Relaxed structures: Fm-3m K2PdCl6(110) on P4mm BaTiO3(110)

1 cell of K2PdCl6(110) on 3 of BaTiO3(110), with [1-10] along [1-11]; the film is strained by +2.8% and +1.2% in the plane and −1.2% along its normal. The learned potential PET-MAD placed the film on the substrate, for up to three pairs of terminations. DFT then relaxed up to 6 Å on each side of the interface, with the rest of the substrate held and the rest of the film rigid, and the same atoms of each slab alone.

The interface (21 Ba, 42 Cl, 14 K, 63 O, 7 Pd and 21 Ti atoms), relaxed in r2SCAN+rVV10:
168
Lattice="4.0379 5.6231 0 -8.0758 5.6231 0 0 0 57.6" pbc="T T F"
O -6.103 7.019 6.991
O -2.065 7.019 6.991
O 1.973 7.019 6.991
Ba -4.04 5.618 8.012
Ba -0.002 5.618 8.012
Ba -4.04 11.241 8.012
O -4.111 2.929 8.174
O -0.074 2.929 8.174
O -4.111 8.552 8.174
Ti -1.979 2.592 8.255
Ti -6.017 8.215 8.255
Ti -1.979 8.215 8.255
O -6.12 4.353 9.498
O -2.082 4.353 9.498
O 1.956 4.353 9.498
O -2.053 1.456 9.662
O -6.091 7.079 9.662
O -2.053 7.079 9.662
Ba 0.016 2.79 11.011
Ti -5.972 5.542 10.968
Ti -1.935 5.542 10.968
Ti 2.103 5.542 10.968
O -4.129 5.612 10.966
O -0.091 5.612 10.966
O 3.947 5.612 10.966
Ba -4.022 8.413 11.011
Ba 0.016 8.413 11.011
O -2.063 4.217 12.393
O 1.974 4.217 12.393
O -6.101 7.029 12.393
O -2.063 7.029 12.393
O 1.974 7.029 12.393
O -2.063 9.841 12.393
Ti -1.951 2.812 13.799
O -0.085 2.812 13.799
Ba -8.063 5.623 13.799
Ba -4.025 5.623 13.799
Ba 0.013 5.623 13.799
Ti -5.989 8.435 13.799
O -4.123 8.435 13.799
Ti -1.951 8.435 13.799
O -0.085 8.435 13.799
O -2.063 4.217 15.205
O 1.974 4.217 15.205
O -6.101 7.029 15.205
O -2.063 7.029 15.205
O 1.974 7.029 15.205
O -2.063 9.841 15.205
Ba -4.025 2.812 16.611
Ba 0.013 2.812 16.611
Ti -5.989 5.623 16.611
O -4.123 5.623 16.611
Ti -1.951 5.623 16.611
O -0.085 5.623 16.611
Ti 2.087 5.623 16.611
O 3.953 5.623 16.611
Ba -4.025 8.435 16.611
O -2.063 4.217 18.017
O 1.974 4.217 18.017
O -6.101 7.029 18.017
O -2.063 7.029 18.017
O 1.974 7.029 18.017
O -2.063 9.841 18.017
Ti -1.951 2.812 19.422
O -0.085 2.812 19.422
Ba -8.063 5.623 19.422
Ba -4.025 5.623 19.422
Ba 0.013 5.623 19.422
Ti -5.989 8.435 19.422
O -4.123 8.435 19.422
Ti -1.951 8.435 19.422
O -0.085 8.435 19.422
O 1.975 4.258 20.816
O -2.055 7.013 20.805
O 1.969 7.038 20.821
O -6.109 7.094 20.83
O -2.072 9.829 20.842
O -2.057 4.194 20.861
Ti 2.109 5.629 22.148
Ba 0.042 2.805 22.222
Ti -1.921 5.567 22.244
O -0.075 5.613 22.246
O 3.937 5.655 22.23
Ba -4.014 8.418 22.21
Ba -0.028 8.444 22.222
O -4.135 5.616 22.27
Ti -5.997 5.597 22.353
O -2.054 7.066 23.545
O 2.018 4.249 23.589
O 1.954 7.014 23.598
O -6.162 4.304 23.704
O -2.058 4.348 23.739
O -6.104 6.976 23.732
Ti -1.963 2.645 24.932
Ti 2.076 3.016 24.947
O -0.046 2.828 24.962
O -4.165 2.9 24.982
Ti -1.993 8.174 25.003
O -4.073 8.423 24.987
Ba -4.034 5.562 25.08
Ba -0.045 0.074 25.24
Ba 0.086 5.634 25.23
O -2.02 6.881 26.225
O -2.094 1.63 26.318
O 1.982 4.134 26.309
Cl -5.579 7.058 27.281
Cl -2.778 9.542 27.396
Cl -3.784 4.415 28.443
K 2.158 4.018 28.93
Pd -5.86 5.414 28.917
K -1.819 6.925 28.893
Cl 0.138 0.767 29.282
Cl -4.838 6.862 30.444
Cl 1.107 6.855 30.547
Cl -0.705 4.11 30.56
Cl -2.235 9.516 30.621
Cl 2.207 4.146 32.169
Pd 0.271 5.448 32.208
K 0.347 1.208 32.35
K -3.606 4.036 32.278
Cl -1.663 6.728 32.306
Cl -0.644 4.072 33.855
Cl 1.274 6.769 33.852
Cl -4.782 6.764 33.952
Cl -2.668 9.696 33.953
Cl 0.43 1.137 35.588
K 2.339 4.009 35.585
Cl -3.841 4.073 35.584
Pd -5.743 5.418 35.584
K -1.717 6.827 35.586
Cl -4.783 6.769 37.213
Cl -2.663 9.695 37.217
Cl -0.649 4.073 37.314
Cl 1.275 6.764 37.313
K 0.302 1.204 38.947
K -3.718 4.009 38.946
Cl 2.216 4.073 38.946
Pd 0.314 5.418 38.945
Cl -1.589 6.76 38.949
Cl -0.644 4.072 40.578
Cl 1.274 6.769 40.575
Cl -4.782 6.764 40.675
Cl -2.668 9.696 40.675
Cl 0.43 1.137 42.31
K 2.339 4.009 42.307
Cl -3.841 4.073 42.307
Pd -5.743 5.418 42.307
K -1.717 6.827 42.309
Cl -4.783 6.769 43.936
Cl -2.663 9.695 43.939
Cl -0.649 4.073 44.037
Cl 1.275 6.764 44.036
Cl 2.208 4.067 45.644
K 0.309 1.199 45.65
K -3.73 4.012 45.653
Pd 0.316 5.417 45.675
Cl -1.579 6.764 45.652
Cl -0.641 4.091 47.337
Cl -4.785 6.74 47.346
Cl 1.27 6.746 47.338
Cl -2.668 9.716 47.352
K 2.541 3.881 48.845
K -1.924 6.956 48.851
Cl 0.444 1.154 48.996
Cl -3.857 4.058 49
Pd -5.745 5.419 49.017
Cl -4.769 6.783 50.61
Cl -2.689 9.686 50.611

The strained slab of Fm-3m K2PdCl6(110) alone (42 Cl, 14 K and 7 Pd atoms), relaxed in r2SCAN+rVV10:
63
Lattice="4.0379 5.6231 0 -8.0758 5.6231 0 0 0 38.4" pbc="T T F"
Cl -4.746 6.774 7.551
Cl -2.675 9.669 7.55
Pd -5.728 5.409 9.143
Cl 0.457 1.147 9.176
Cl -3.836 4.048 9.171
K 2.588 3.86 9.284
K -1.93 6.958 9.281
Cl -0.627 4.078 10.812
Cl -4.762 6.739 10.813
Cl 1.287 6.736 10.808
Cl -2.653 9.7 10.813
K 0.323 1.194 12.477
K -3.703 3.999 12.474
Cl 2.228 4.064 12.491
Pd 0.331 5.409 12.466
Cl -1.567 6.753 12.491
Cl -0.627 4.061 14.11
Cl 1.291 6.758 14.106
Cl -4.764 6.753 14.207
Cl -2.65 9.685 14.207
Cl 0.448 1.126 15.842
K 2.357 3.998 15.839
Cl -3.823 4.062 15.838
Pd -5.725 5.407 15.838
K -1.699 6.816 15.841
Cl -4.765 6.758 17.468
Cl -2.646 9.684 17.471
Cl -0.631 4.062 17.568
Cl 1.293 6.753 17.568
K 0.32 1.193 19.202
K -3.7 3.998 19.201
Cl 2.234 4.062 19.2
Pd 0.332 5.407 19.2
Cl -1.571 6.749 19.204
Cl -0.627 4.061 20.832
Cl 1.291 6.758 20.829
Cl -4.764 6.753 20.929
Cl -2.65 9.685 20.93
Cl 0.448 1.126 22.565
K 2.357 3.998 22.562
Cl -3.823 4.062 22.561
Pd -5.725 5.407 22.561
K -1.699 6.816 22.563
Cl -4.765 6.758 24.19
Cl -2.646 9.684 24.194
Cl -0.631 4.062 24.291
Cl 1.293 6.753 24.291
K 0.327 1.189 25.904
K -3.712 4.002 25.908
Cl 2.226 4.056 25.899
Pd 0.334 5.406 25.93
Cl -1.561 6.754 25.906
Cl -0.624 4.081 27.592
Cl -4.767 6.73 27.601
Cl 1.288 6.735 27.592
Cl -2.65 9.706 27.606
K 2.559 3.87 29.099
K -1.907 6.945 29.105
Cl 0.462 1.143 29.25
Cl -3.839 4.047 29.254
Pd -5.727 5.408 29.272
Cl -4.752 6.773 30.864
Cl -2.671 9.675 30.865
